Relaxed structures: amorphous SiO2/HfO2 with an oxide layer of 75% Pb and 25% Nb

Each slab has the added oxide between SiO2 below and HfO2 above. Learned potentials melted, quenched and relaxed it. DFT then relaxed only its middle, for up to 12 steps.

A slab (Hf24Nb2O107Pb6Si24), relaxed in r2SCAN:
163
Lattice="10.5 0 0 0 10.5 0 0 0 29" pbc="T T F"
O 10.209 9.089 5.073
O 5.078 9.391 5.138
O 7.659 10.104 5.063
O 9.969 1.146 5.16
O 5.818 1.536 5.178
O 4.571 6.675 5.254
O 2.568 8.235 5.273
O 1.618 2.688 5.423
Si 6.171 0 5.639
O 4.926 4.071 5.625
Si 9.177 10.267 5.593
O 2.42 5.132 5.665
Si 4.148 8.184 5.728
O 7.561 3.459 5.813
Si 1.2 8.951 5.787
O 1.77 10.483 5.799
Si 0.911 1.338 5.929
Si 6.017 2.934 6.017
Si 4.015 5.354 6.042
Si 1.333 4.062 6.258
O 10.188 4.301 6.265
Si 8.727 3.839 6.902
O 0.701 8.116 7.091
O 9.097 10.41 7.233
O 6.209 0.022 7.269
O 4.386 8.223 7.35
O 0.667 1.459 7.529
O 5.759 2.565 7.588
O 4.184 5.686 7.651
O 1.819 3.884 7.78
O 8.077 5.046 7.763
O 8.884 2.545 7.875
Si 9.695 1.157 8.119
Si 5.887 1.155 8.379
Si 4.749 7.035 8.411
O 6.361 6.863 8.62
Si 0.97 7.788 8.626
O 1.763 6.357 8.66
Si 1.597 4.809 9.031
Si 7.337 5.682 9.063
O 4.572 0.815 9.337
O 0.07 4.475 9.447
O 7.07 1.407 9.476
O 10.155 7.567 9.506
O 1.91 8.716 9.55
O 9.74 0.775 9.654
O 4.255 7.553 9.836
O 6.49 4.586 9.909
O 2.619 4.308 10.175
O 8.155 6.359 10.26
Si 3.057 8.27 10.631
Si 7.624 2.092 10.823
O 8.747 3.286 10.83
Si 4.093 0.673 10.908
Si 9.484 6.997 10.891
Si 10.105 4.136 10.951
O 3.309 9.757 11.222
O 3.131 1.963 11.37
Si 2.366 3.398 11.492
Si 6.271 4.509 11.523
O 6.349 2.849 11.637
O 10.12 5.628 11.638
Pb 10.129 10.425 11.606
O 0.742 3.177 11.667
O 4.909 5.335 11.784
O 2.786 7.113 11.788
O 5.322 0.504 11.898
O 8.058 0.992 11.926
O 9.361 8.211 11.915
Si 3.589 5.864 12.575
O 2.75 4.43 12.713
O 7.304 4.994 12.694
Hf 6.453 1.032 13.401
O 3.941 6.407 14.033
Pb 7.83 8.088 14.242
O 8.038 10.499 14.313
O 6.293 2.73 14.381
Hf 7.605 4.255 14.493
O 8.985 2.567 14.58
O 5.255 0.201 14.745
O 0.161 0.512 14.76
Pb 1.589 9.216 14.836
Si 9.151 0.968 15.049
Pb 0.584 3.538 15.182
O 9.236 5.22 15.275
O 0.325 7.529 15.428
O 5.875 8.14 15.503
O 6.187 5.094 15.577
Hf 4.696 6.484 15.889
Pb 4.828 3.055 16.233
Hf 4.871 9.678 16.343
O 8.475 7.826 16.372
O 3.421 8.187 16.526
O 8.775 0.962 16.609
O 3.444 5.096 16.614
Nb 9.994 6.396 16.677
O 3.425 0.582 16.766
O 0.34 4.496 17.177
O 1.122 6.671 17.747
O 2.205 2.739 17.901
O 5.873 6.734 17.877
O 6.287 9.933 17.861
O 6.586 2.523 17.963
O 1.2 10.025 17.991
Hf 7.617 7.858 18.153
Hf 7.887 0.915 18.317
Hf 2.211 4.865 18.301
Nb 2.586 1.037 18.439
O 8.947 6.435 18.363
Hf 2.242 8.171 18.44
O 3.697 9.488 18.931
O 8.694 9.463 18.907
O 4.23 4.298 19.091
O 3.289 6.624 19.178
O 4.214 1.381 19.447
O 9.451 1.421 19.381
Hf 5.162 6.154 19.648
Hf 5.569 2.957 19.656
Pb 9.751 3.847 19.735
Hf 10.498 10.115 19.7
Hf 5.352 9.991 19.76
O 6.294 8.133 20.049
O 1.505 0.982 20.113
O 1.363 4.568 20.078
O 1.178 8.437 20.109
O 6.659 1.08 20.151
O 6.547 4.687 20.171
O 0.063 2.923 21.801
O 5.314 2.926 21.805
O 0.068 6.426 21.804
O 5.317 6.424 21.805
O 0.066 9.928 21.804
O 5.317 9.927 21.806
O 2.592 2.925 22.003
O 7.842 2.924 22.001
O 2.595 6.423 22.002
O 7.845 6.425 21.999
O 2.595 9.925 22.002
O 7.843 9.925 22.008
Hf 1.481 1.174 22.287
Hf 6.731 1.175 22.291
Hf 1.481 4.675 22.288
Hf 6.731 4.675 22.288
Hf 1.483 8.175 22.288
Hf 6.732 8.174 22.29
Hf 4.066 2.924 23.392
Hf 9.318 2.923 23.389
Hf 4.069 6.423 23.391
Hf 9.318 6.423 23.389
Hf 4.069 9.925 23.391
Hf 9.321 9.924 23.392
O 0.116 1.175 23.761
O 2.923 1.175 23.814
O 5.365 1.176 23.763
O 8.175 1.176 23.816
O 0.113 4.674 23.759
O 2.922 4.675 23.817
O 5.364 4.673 23.762
O 8.173 4.675 23.812
O 0.115 8.176 23.76
O 2.925 8.175 23.813
O 5.365 8.173 23.762
O 8.174 8.172 23.816

A slab (Hf24Nb2O107Pb6Si24), relaxed in r2SCAN:
163
Lattice="10.5 0 0 0 10.5 0 0 0 30" pbc="T T F"
O 7.376 3.233 5.126
O 6.539 0.26 5.534
Si 7.037 1.801 5.911
O 9.09 5.178 6.026
O 6.461 5.6 6.08
Si 7.638 4.477 6.167
O 8.537 1.467 6.439
O 4.227 7.091 6.54
O 10.352 9.984 6.496
O 6.605 8.215 6.599
O 0.634 2.072 6.719
O 5.668 2.308 6.651
O 10.481 7.232 6.754
Si 6.073 9.755 6.751
Si 5.798 6.813 6.909
O 4.453 9.65 6.888
Si 9.944 0.983 7.026
O 2.06 8.692 7.021
O 3.15 3.108 7.116
O 0.946 4.693 7.128
Si 10.15 5.696 7.152
Si 0.469 8.68 7.271
Si 3.575 8.362 7.358
Si 1.544 3.213 7.457
O 7.687 3.846 7.665
Si 4.573 2.698 7.777
O 6.627 10.364 8.166
O 5.784 6.479 8.517
O 9.738 0.863 8.626
O 9.519 5.755 8.645
O 4.537 1.378 8.733
O 5.279 3.87 8.692
O 3.736 7.984 8.947
O 0.088 8.867 8.854
O 1.504 2.949 9.045
Si 6.876 3.673 9.049
Si 5.978 0.838 9.298
O 6.978 2.123 9.489
Si 4.808 7 9.709
Si 9.976 10.135 9.686
O 7.576 4.625 10.147
Si 8.804 5.786 10.096
O 8.476 9.911 10.239
O 8.044 7.168 10.472
Si 1.413 2.975 10.643
O 4.095 5.845 10.561
O 6.035 0.164 10.761
O 5.6 7.829 10.855
O 0.484 10.327 10.919
O 2.025 4.415 11.061
O 2.458 1.804 11.155
O 9.784 5.399 11.277
O 0.003 2.678 11.39
Si 7.537 10.419 11.46
Si 3.474 4.831 11.638
Si 7.03 7.639 11.649
Pb 3.422 9.715 11.606
O 4.377 3.462 11.805
O 8.215 1.094 12.294
O 7.335 9.065 12.34
Si 3.479 2.202 12.388
Pb 8.934 3.902 12.513
Pb 10.434 0.808 12.75
O 4.186 0.884 12.881
O 6.996 6.595 12.878
O 3.259 5.368 13.167
O 2.429 2.87 13.466
O 2.913 8.695 13.497
Si 2.821 4.239 14.289
Si 7 6.631 14.535
O 6.152 5.299 14.892
O 0.435 7.604 14.909
O 8.579 6.393 14.998
Nb 2.097 8.505 15.115
O 6.438 7.955 15.239
O 4.015 3.724 15.255
O 1.631 4.683 15.257
O 1.681 10.153 15.729
Si 9.647 7.317 15.864
Pb 4.705 1.324 16.205
O 8.947 8.721 16.22
O 3.084 7.678 16.448
Nb 5.29 4.722 16.552
Pb 10.288 0.61 16.752
O 0.138 2.91 16.854
Pb 8.668 4.13 16.943
Hf 7.024 8.88 16.978
O 6.985 0.308 17.125
O 5.915 3.064 17.08
Hf 1.897 3.832 17.09
O 10.126 6.511 17.207
O 2.796 2.105 17.443
O 3.629 5.223 17.417
O 6.493 5.773 17.475
O 5.432 8.136 18.146
Hf 3.582 7.391 18.384
O 4.962 0.885 18.58
O 7.93 8.293 18.669
O 8.26 2.94 18.789
O 1.143 4.684 18.8
O 2.919 9.318 18.908
O 0.962 0.529 19.017
O 8.895 0.472 19.057
Hf 6.88 1.359 19.052
Hf 3.143 0.918 19.198
O 8.474 5.593 19.229
Hf 10.433 6.417 19.255
Hf 6.642 6.772 19.413
O 4.72 6.064 19.594
O 1.842 7.23 19.609
Si 10.167 1.042 19.887
O 3.165 2.819 20.124
O 6.26 2.92 20.25
O 10.115 8.145 20.233
O 10.272 2.544 20.469
Hf 8.265 4.028 20.483
Hf 1.487 9.127 20.46
Hf 8.268 9.2 20.532
Hf 4.757 4.269 20.617
O 6.965 0.251 20.745
Hf 1.476 3.88 20.657
O 6.651 5.231 21.024
O 10.234 5.171 20.98
O 6.922 7.888 20.976
O 2.801 0.134 21.051
O 10.208 10.469 21.111
O 2.962 5.127 21.152
O 1.372 4.05 22.703
O 4.866 4.05 22.702
O 8.369 4.055 22.697
O 1.367 9.301 22.7
O 4.875 9.302 22.698
O 8.365 9.303 22.7
O 1.368 1.326 22.9
O 4.872 1.326 22.893
O 8.369 1.331 22.884
O 1.371 6.575 22.895
O 4.869 6.578 22.891
O 8.368 6.578 22.892
Hf 3.119 0.213 23.183
Hf 6.621 0.21 23.182
Hf 10.117 0.213 23.183
Hf 3.12 5.461 23.187
Hf 6.618 5.462 23.182
Hf 10.119 5.464 23.183
Hf 1.369 2.799 24.287
Hf 4.871 2.795 24.284
Hf 8.369 2.797 24.279
Hf 1.369 8.047 24.283
Hf 4.87 8.047 24.282
Hf 8.368 8.047 24.284
O 3.121 1.648 24.71
O 6.623 1.646 24.707
O 10.114 1.649 24.71
O 3.119 4.089 24.661
O 6.617 4.088 24.653
O 10.117 4.091 24.654
O 3.121 6.899 24.71
O 6.618 6.897 24.709
O 10.119 6.899 24.709
O 3.119 9.34 24.651
O 6.618 9.339 24.658
O 10.114 9.34 24.655

A slab (Hf24Nb2O107Pb6Si24), relaxed in r2SCAN:
163
Lattice="10.5 0 0 0 10.5 0 0 0 30" pbc="T T F"
O 6.931 1.698 5.28
O 6.355 4.455 5.509
O 7.755 9.486 5.504
O 8.863 3.273 5.629
O 6.727 7.056 5.779
Si 7.271 3.165 5.924
O 9.401 7.14 5.867
Si 6.895 0.259 6.081
O 0.881 2.665 6.117
O 5.298 10.439 6.083
O 4.234 6.1 6.194
Si 8.002 7.991 6.165
Si 5.842 5.8 6.324
O 1.516 6.285 6.332
O 3.029 1.208 6.701
O 3.01 3.944 6.724
Si 10.006 3.238 6.766
Si 2.876 5.554 6.917
Si 10.464 6.344 6.873
Si 2.219 2.569 7.036
O 10.113 4.796 7.212
Si 4.367 0.51 7.287
O 7.133 3.147 7.536
O 7.339 0.576 7.64
O 8.03 8.326 7.75
O 6.109 5.636 7.912
O 9.803 2.257 8.084
O 5.075 1.674 8.19
O 4.183 9.731 8.249
O 10.271 7.116 8.297
Si 6.678 1.872 8.407
O 2.779 5.827 8.517
O 1.797 2.549 8.615
Si 8.895 7.682 8.955
Si 0.413 1.88 9.195
O 0.332 0.272 9.315
Si 6.353 6.395 9.294
O 5.476 7.729 9.274
O 7.93 6.593 9.629
Si 4.715 9.095 9.664
O 7.039 2.169 9.917
Si 2.159 5.768 10.035
O 9.363 8.721 10.075
O 1.002 4.734 10.486
O 5.969 5.461 10.528
O 1.605 7.202 10.462
O 5.816 9.98 10.497
Si 10.31 9.925 10.599
O 0.148 2.406 10.681
O 3.547 8.819 10.71
O 3.379 5.388 11.015
Si 6.506 2.644 11.358
O 5.02 3.305 11.388
O 1.121 9.515 11.429
Si 4.796 4.909 11.499
Si 2.203 8.319 11.477
Si 0.683 3.604 11.623
O 9.402 0.242 11.65
O 7.61 3.621 12.013
Si 6.144 10.248 12.07
O 6.439 1.327 12.266
O 2.023 3.143 12.438
O 7.421 9.481 12.696
O 10.084 3.926 12.752
O 5.163 5.6 12.91
Pb 7.356 5.75 13.001
O 2.371 7.856 12.999
O 4.885 9.883 13.005
Si 8.867 10.185 13.098
O 3.112 1.12 13.768
Hf 8.604 2.982 13.776
O 9.767 9.071 13.782
Si 2.601 2.657 13.874
O 8.735 1.053 13.988
Si 4.395 0.244 14.286
O 3.793 3.638 14.349
O 6.913 3.84 14.483
Pb 3.584 6.134 14.671
Pb 1.202 8.898 14.757
O 5.539 1.165 15.001
O 1.428 2.708 15.029
O 9.34 3.983 15.389
O 1.345 5.647 15.486
O 3.964 9.751 15.483
Hf 5.37 3.18 15.686
Nb 0.563 4.112 15.992
O 4.79 5.04 16.385
O 4.096 2.084 16.881
Hf 4.752 0.164 17.129
O 0.268 8.395 17.253
O 6.677 3.348 17.367
Pb 6.538 5.601 17.533
O 6.245 9.45 17.724
O 0.467 3.972 17.853
O 3.373 9.761 18.117
Pb 3.436 3.321 18.721
Nb 10.377 8.366 18.941
O 8.797 9.44 18.923
O 5.329 1.561 19.137
O 8.73 1.924 19.128
O 8.83 7.015 19.202
Hf 6.982 8.504 19.236
O 1.564 2.056 19.343
O 1.663 7.16 19.315
Hf 6.972 2.932 19.36
O 4.978 7.5 19.392
Hf 10.274 3.133 19.614
O 5.811 4.707 19.615
Hf 3.136 8.571 19.622
O 8.422 4.293 19.94
O 1.054 9.665 19.936
O 6.481 9.782 20.623
Pb 8.778 0.322 20.849
O 0.202 4.772 20.764
O 3.338 4.957 20.751
Hf 1.819 0.891 20.913
Hf 8.856 5.995 20.921
Hf 5.021 6.085 20.875
O 3.499 10.073 20.876
Hf 5.159 0.796 20.986
Hf 1.708 6.037 21.007
O 6.987 6.958 21.24
O 6.774 2.118 21.333
O 0.055 2.005 21.391
O 3.466 2.039 21.415
O 10.405 7.301 21.415
O 3.372 7.41 21.448
O 1.679 0.902 23.076
O 5.182 0.902 23.076
O 8.677 0.896 23.073
O 8.683 6.146 23.072
O 1.674 6.151 23.074
O 5.18 6.153 23.071
O 1.68 3.427 23.265
O 5.179 3.428 23.262
O 8.679 3.422 23.268
O 1.68 8.677 23.266
O 5.179 8.679 23.263
O 8.681 8.673 23.265
Hf 3.429 2.312 23.557
Hf 6.928 2.309 23.558
Hf 10.43 2.308 23.557
Hf 3.428 7.563 23.555
Hf 6.928 7.56 23.553
Hf 10.429 7.557 23.558
Hf 1.679 4.895 24.656
Hf 5.179 4.896 24.653
Hf 8.68 4.894 24.657
Hf 1.68 10.144 24.658
Hf 5.18 10.145 24.657
Hf 8.679 10.142 24.657
O 3.43 0.936 25.028
O 6.93 0.936 25.032
O 10.427 0.934 25.028
O 3.428 6.187 25.024
O 6.929 6.187 25.024
O 10.427 6.184 25.033
O 3.43 3.746 25.083
O 6.926 3.746 25.083
O 10.431 3.743 25.083
O 3.43 8.995 25.084
O 6.928 8.994 25.08
O 10.43 8.993 25.084

A slab (Hf24Nb2O107Pb6Si24), relaxed in r2SCAN:
163
Lattice="10.5 0 0 0 10.5 0 0 0 30" pbc="T T F"
O 0.493 5.216 5.303
O 2.573 7.153 5.49
O 10.473 7.84 5.745
O 10.097 2.412 5.906
Si 1.056 6.641 5.928
O 5.292 7.533 6.01
O 3.752 9.564 6.042
O 7.954 8.522 6.155
Si 0.107 3.94 6.295
Si 3.743 7.962 6.343
O 7.368 5.939 6.37
O 5.491 1.182 6.509
Si 6.806 7.455 6.626
O 10.063 10.273 6.632
Si 9.496 8.738 6.698
O 2.925 1.389 6.781
Si 4.159 0.345 6.934
O 8.011 1.134 7.042
Si 9.605 1.288 7.014
O 1.523 3.655 6.998
O 6.892 3.44 7.163
O 9.396 4.462 7.232
Si 6.64 1.864 7.44
Si 7.82 4.749 7.396
O 1.114 6.364 7.52
Si 2.595 2.684 7.672
O 3.295 7.754 7.907
O 3.906 3.559 7.991
O 6.683 7.696 8.238
O 9.544 8.254 8.259
O 10.08 1.79 8.508
O 5.128 5.672 8.459
O 4.412 10.347 8.471
Si 2.109 6.927 8.652
O 7.615 5.301 8.914
O 6.284 1.548 9.005
O 2.072 2.208 9.108
Si 4.027 4.717 9.112
Si 6.416 6.373 9.122
O 2.697 5.625 9.422
Si 5.399 0.329 9.653
Si 0.566 2.267 9.742
O 1.178 7.768 9.7
Si 10.081 8.218 9.785
O 0.061 3.677 10.303
O 6.019 9.515 10.397
O 4.463 4.155 10.561
O 5.981 6.841 10.582
O 9.239 7.039 10.56
O 4.61 1.181 10.719
O 9.859 9.508 10.736
O 0.736 1.257 10.996
Si 5.97 8.242 11.427
Pb 0.656 5.366 11.529
Si 8.696 7.166 12.135
Si 4.363 4.121 12.19
O 7.365 8.077 12.236
Si 4.396 1.095 12.293
Pb 7.673 3.65 12.322
O 2.943 0.41 12.385
Si 1.442 0.971 12.422
Si 9.732 9.696 12.41
O 4.813 8.22 12.547
O 2.807 4.538 12.581
O 8.673 5.668 12.684
O 4.482 2.619 12.769
O 5.609 4.892 12.843
O 8.533 0.13 12.892
O 9.755 8.117 12.91
O 5.476 0.236 13.096
O 0.595 10.276 13.072
O 1.466 2.32 13.293
Si 2.01 3.742 13.84
O 0.628 4.563 14.069
Nb 4.845 9.265 14.289
O 8.343 3.266 14.39
Pb 6.378 6.12 14.684
Pb 8.062 0.83 14.96
O 3.072 3.68 14.986
O 3.498 10.158 15
Hf 9.744 4.181 15.53
O 4.612 7.555 15.5
O 6.097 9.854 15.522
O 5.412 2.107 16.032
O 8.903 8.3 16.197
O 0.011 2.714 16.449
O 5.447 5.046 16.366
Hf 4.162 3.519 16.628
O 8.019 5.372 16.585
O 0.074 5.774 16.608
Hf 4.655 0.453 16.79
Si 4.051 7.577 17.059
O 2.586 6.891 17.197
Nb 9.104 6.895 17.215
O 3.05 1.601 17.298
O 3.843 9.14 17.412
O 2.362 4.159 17.514
Pb 1.457 9.108 17.776
Hf 1.302 2.448 18.095
Hf 6.439 5.348 18.205
O 4.994 6.988 18.304
Hf 1.455 5.665 18.404
O 5.666 0.437 18.476
O 4.98 3.94 18.566
O 0.393 0.691 18.713
O 10.437 7.323 18.688
O 7.852 6.967 18.77
O 0.171 4.039 18.884
O 7.679 4.291 19.27
O 2.549 8.393 19.681
O 2.513 2.671 19.825
O 2.777 5.609 19.925
O 8.026 1.655 20.015
O 8.024 9.484 20.12
Hf 6.465 0.4 20.197
Pb 3.125 0.384 20.281
Hf 9.609 0.432 20.264
Hf 9.247 3.829 20.3
Hf 4.005 3.88 20.306
Hf 4.086 7.385 20.277
Hf 9.141 7.626 20.32
O 5.161 2.041 20.828
O 5.215 5.648 20.798
O 9.903 5.721 20.811
O 10.445 9.104 20.828
O 5.174 9.161 20.796
O 10.402 2.186 20.901
O 3.892 0.406 22.459
O 9.143 0.403 22.454
O 3.893 3.909 22.461
O 9.144 3.904 22.451
O 3.892 7.405 22.461
O 9.141 7.403 22.451
O 6.422 0.402 22.645
O 6.423 3.902 22.646
O 1.172 0.402 22.658
O 1.174 3.901 22.655
O 1.173 7.404 22.656
O 6.419 7.4 22.653
Hf 0.06 2.152 22.94
Hf 5.307 2.151 22.936
Hf 5.305 5.65 22.944
Hf 0.06 5.652 22.936
Hf 0.059 9.151 22.939
Hf 5.307 9.152 22.938
Hf 2.647 0.402 24.046
Hf 7.893 0.4 24.037
Hf 2.645 3.902 24.047
Hf 7.896 3.899 24.035
Hf 2.645 7.402 24.048
Hf 7.896 7.398 24.037
O 3.943 2.155 24.413
O 9.191 2.154 24.411
O 9.191 5.649 24.408
O 3.942 5.653 24.422
O 9.192 9.148 24.411
O 3.944 9.155 24.417
O 6.749 2.149 24.459
O 1.5 2.152 24.472
O 6.75 5.648 24.465
O 1.499 5.653 24.467
O 1.501 9.153 24.471
O 6.751 9.153 24.46

A slab (Hf24Nb2O107Pb6Si24), relaxed in r2SCAN:
163
Lattice="10.5 0 0 0 10.5 0 0 0 30" pbc="T T F"
O 1.396 0.926 5.438
O 4.021 1.155 5.48
O 2.792 8.955 5.485
O 6.609 2.054 5.633
O 0.823 3.657 5.744
Si 2.76 0.124 5.898
O 9.337 1.757 5.885
O 4.261 6.503 5.935
O 4.731 3.863 6.008
Si 0.438 2.083 6.128
Si 5.057 2.26 6.166
O 1.676 6.366 6.333
Si 2.963 7.455 6.316
O 9.622 5.495 6.545
Si 7.914 2.068 6.639
Si 0.707 5.04 6.682
Si 5.08 5.308 6.733
O 6.716 5.609 6.746
O 8.079 3.522 7.343
Si 8.201 5.135 7.315
O 2.84 0.066 7.518
O 0.707 1.94 7.71
O 7.493 1.018 7.829
O 5.08 1.998 7.779
O 3.342 8.028 7.793
O 5.368 9.921 8.092
O 1.086 4.467 8.194
O 4.499 5.243 8.263
Si 3.788 9.513 8.286
Si 6.01 0.874 8.508
O 8.447 5.785 8.772
Si 0.792 3.009 8.913
O 9.84 3.371 9.612
O 1.883 2.41 9.862
Si 4.181 5.224 9.877
O 3.614 9.55 9.895
O 6.223 1.293 10.024
Si 9.182 4.832 9.977
O 2.737 5.964 10.251
O 4.063 3.692 10.418
O 10.44 5.708 10.528
O 5.484 5.825 10.641
Si 3.009 2.622 10.988
O 7.951 4.601 10.994
Pb 8.996 8.31 10.964
Si 1.361 6.373 11.059
O 0.952 7.93 11.186
O 3.639 1.203 11.33
Si 3.965 10.107 11.388
Si 6.472 0.938 11.578
Si 6.783 5.585 11.64
O 8.049 0.661 11.838
O 5.587 10.086 11.771
O 7.453 7.002 11.97
O 0.098 1.546 12.233
O 2.222 3.179 12.278
O 6.026 2.153 12.512
O 3.236 9.322 12.537
O 1.562 5.921 12.62
Si 9.376 0.613 12.786
O 9.787 9.559 12.763
O 6.21 4.753 12.941
Si 0.965 2.596 13.129
Pb 1.377 8.612 13.368
O 0.058 3.898 13.493
Si 5.995 3.302 13.649
Si 0.724 5.327 13.891
O 10.061 6.421 14.219
O 9.158 1.216 14.275
O 1.592 1.897 14.443
Pb 5.649 7.873 14.411
O 4.634 3.233 14.499
O 7.278 3.017 14.659
O 7.483 6.673 14.917
O 1.761 5.172 15.079
Si 8.135 1.827 15.386
Si 9.011 6.773 15.419
O 4.131 0.541 15.497
O 4.397 6.24 15.455
Hf 3.2 2.256 15.553
O 7.236 0.56 15.785
O 9.341 8.202 16.183
Pb 6.683 5.024 16.492
Nb 3.026 5.701 16.523
O 5.548 8.634 16.619
Hf 5.574 0.16 16.724
O 8.964 2.358 16.686
O 9.111 5.783 16.725
Pb 0.275 0.264 16.752
O 2.922 3.772 16.948
O 1.851 7.091 17.085
O 2.155 1.382 17.189
O 5.485 2.092 17.552
O 7.048 6.699 17.937
Hf 8.959 7.509 18.035
O 3.958 5.904 18.216
O 0.515 3.944 18.599
Hf 5.632 8.035 18.621
O 0.428 9.205 18.621
Hf 2.152 2.669 18.738
Hf 9.149 2.911 18.708
O 7.331 3.903 18.67
O 5.535 10.199 18.713
O 3.635 8.685 18.894
O 7.648 8.824 18.913
O 0.018 1.408 19.029
Hf 1.866 7.76 18.967
O 4.036 3.342 19.222
Nb 5.914 2.623 19.302
O 10.328 6.699 19.309
O 7.765 1.534 19.398
O 2.446 1.014 19.945
Hf 3.993 5.176 20.218
O 5.383 6.61 20.176
Hf 0.514 5.051 20.328
Pb 7.46 5.752 20.32
O 2.228 6.299 20.294
Hf 3.979 10.234 20.276
Hf 7.276 10.288 20.288
Hf 0.508 10.401 20.294
O 5.502 1.252 20.578
O 2.091 3.804 20.741
O 9.351 3.841 20.659
O 5.769 4.03 20.779
O 2.065 9.113 20.795
O 9.19 9.647 20.817
O 5.678 9.077 20.853
O 0.42 5.081 22.444
O 3.924 5.079 22.445
O 7.418 5.08 22.445
O 0.416 10.33 22.444
O 3.926 10.33 22.446
O 7.416 10.33 22.447
O 0.42 2.55 22.633
O 3.922 2.549 22.635
O 7.425 2.55 22.637
O 0.416 7.801 22.648
O 3.92 7.8 22.645
O 7.414 7.799 22.646
Hf 2.172 3.664 22.922
Hf 5.673 3.667 22.922
Hf 9.172 3.665 22.924
Hf 2.168 8.912 22.929
Hf 5.668 8.917 22.934
Hf 9.165 8.913 22.931
Hf 0.418 1.077 24.027
Hf 3.92 1.078 24.029
Hf 7.42 1.079 24.031
Hf 0.417 6.324 24.034
Hf 3.919 6.325 24.034
Hf 7.415 6.324 24.035
O 2.169 2.22 24.447
O 5.671 2.224 24.448
O 2.168 5.025 24.4
O 5.669 5.027 24.404
O 9.169 5.027 24.402
O 2.168 10.278 24.401
O 5.669 10.282 24.41
O 9.166 10.279 24.403
O 9.173 2.222 24.453
O 2.168 7.468 24.456
O 5.665 7.471 24.463
O 9.164 7.468 24.458

A slab (Hf24Nb2O107Pb6Si24), relaxed in r2SCAN:
163
Lattice="10.5 0 0 0 10.5 0 0 0 30" pbc="T T F"
O 1.267 0.123 5.431
O 0.49 7.967 5.536
O 6.557 0.323 5.626
O 2.345 2.781 5.603
O 3.813 0.568 5.743
O 9.202 10.196 5.672
O 9.549 5.747 5.924
O 5.148 8.707 6.032
Si 0.176 9.542 6.003
Si 2.338 1.19 6.061
O 1.743 5.409 6.088
O 7.135 4.186 6.249
O 4.388 4.452 6.316
Si 0.481 6.482 6.322
O 7.004 6.656 6.345
Si 5.132 10.328 6.288
Si 2.765 4.144 6.458
Si 8.097 5.47 6.625
Si 7.849 10.387 6.556
Si 6.256 7.944 6.963
Si 5.749 4.013 7.14
O 7.51 8.94 7.227
O 1.971 1.234 7.644
O 0.181 9.492 7.618
O 5.652 2.505 7.694
O 7.8 0.941 7.818
O 5.297 0.058 7.914
O 0.517 6.892 7.895
O 2.685 3.723 8.029
O 8.501 5.274 8.2
O 5.387 7.601 8.294
Si 6.307 1.23 8.465
O 5.978 4.854 8.53
Si 0.326 8.301 8.686
Si 2.272 2.344 8.774
Si 7.353 5.17 9.312
O 9.498 7.953 9.625
O 3.583 2.056 9.726
O 1.48 8.698 9.744
O 1.067 2.643 9.804
Si 5.718 7.485 9.858
O 6.115 1.353 10.048
O 7.113 6.62 10.002
O 7.9 4.069 10.332
O 5.951 8.944 10.517
Si 4.772 1.893 10.839
O 4.656 6.698 10.8
Si 9.199 7.499 11.176
Si 1.478 8.372 11.345
Si 1.125 3.022 11.396
O 1.941 6.855 11.512
O 5.312 3.215 11.607
O 9.231 5.92 11.586
Si 8.79 4.328 11.672
O 10.098 3.396 11.775
O 2.082 4.263 11.81
O 4.134 0.853 11.907
O 7.995 8.306 11.905
O 10.439 8.326 11.928
Si 6.488 9.012 12.067
O 2.255 9.546 12.108
O 1.581 1.661 12.165
Si 4.92 6.553 12.416
Si 2.708 0.542 12.62
O 6.03 5.448 12.744
Si 2.092 5.689 12.655
Pb 9.146 10.377 12.724
O 6.804 10.451 12.653
O 7.813 3.733 12.819
Si 6.146 3.826 12.9
O 5.502 8.005 12.915
O 3.608 6.046 13.2
O 1.083 5.705 13.857
O 2.77 0.537 14.212
O 5.707 3.131 14.251
O 8.556 9.4 14.524
Pb 7.209 1.418 14.866
Pb 1.79 1.969 15.688
O 5.312 0.915 15.982
Pb 3.71 9.293 15.972
Pb 0.652 6.221 16.052
O 0.123 8.412 16.094
Nb 8.873 8.925 16.319
Pb 4.577 5.638 16.419
O 3.528 3.473 16.614
O 8.123 0.163 16.841
O 2.706 7.066 16.772
O 7.862 7.444 16.772
O 2.495 0.351 16.909
O 6.545 3.5 16.994
Nb 5.103 2.362 17.084
O 3.832 9.034 18.505
O 9.114 8.979 18.517
O 6.245 1.65 18.612
O 3.829 2.03 18.638
O 3.847 5.417 18.578
O 9.021 5.463 18.578
O 1.282 2.081 18.699
O 8.85 2.104 18.682
O 1.319 5.453 18.688
O 6.489 5.6 18.679
O 1.335 8.976 18.771
O 6.581 8.997 18.754
Hf 7.844 0.227 18.893
Hf 7.825 3.86 18.925
Hf 7.805 7.24 18.897
Hf 2.575 7.275 18.882
Hf 2.508 0.198 18.966
Hf 2.555 3.76 19.061
Hf 10.347 2.032 20.177
Hf 5.176 5.52 20.206
Hf 10.406 5.519 20.185
Hf 5.185 8.996 20.174
Hf 10.419 8.981 20.197
O 9.287 0.233 20.348
Hf 5.135 1.911 20.304
O 4.027 7.251 20.328
O 3.987 0.218 20.422
O 9.261 7.255 20.371
O 4.01 3.738 20.47
O 6.558 3.697 20.541
O 9.271 3.803 20.452
O 1.269 0.28 20.637
O 1.3 7.213 20.624
O 6.552 0.27 20.682
O 1.3 3.763 20.663
O 6.544 7.235 20.652
O 0.158 1.995 22.322
O 5.404 2.001 22.327
O 0.149 5.499 22.326
O 5.401 5.495 22.312
O 0.151 8.989 22.328
O 5.404 8.991 22.32
O 2.682 1.993 22.521
O 7.931 1.997 22.515
O 2.675 5.495 22.514
O 7.929 5.497 22.524
O 2.679 8.993 22.515
O 7.93 8.998 22.528
Hf 1.567 0.243 22.807
Hf 6.818 0.247 22.811
Hf 1.565 3.744 22.805
Hf 6.814 3.748 22.806
Hf 1.561 7.244 22.809
Hf 6.817 7.246 22.806
Hf 4.15 1.994 23.91
Hf 9.401 1.997 23.904
Hf 4.152 5.494 23.897
Hf 9.4 5.496 23.913
Hf 4.15 8.992 23.903
Hf 9.402 8.996 23.915
O 0.195 0.246 24.277
O 3.004 0.242 24.334
O 5.443 0.244 24.278
O 8.255 0.253 24.339
O 0.194 3.748 24.277
O 3.003 3.746 24.331
O 8.253 3.745 24.334
O 5.444 3.751 24.278
O 0.194 7.247 24.287
O 3.003 7.244 24.33
O 5.443 7.241 24.273
O 8.252 7.247 24.34
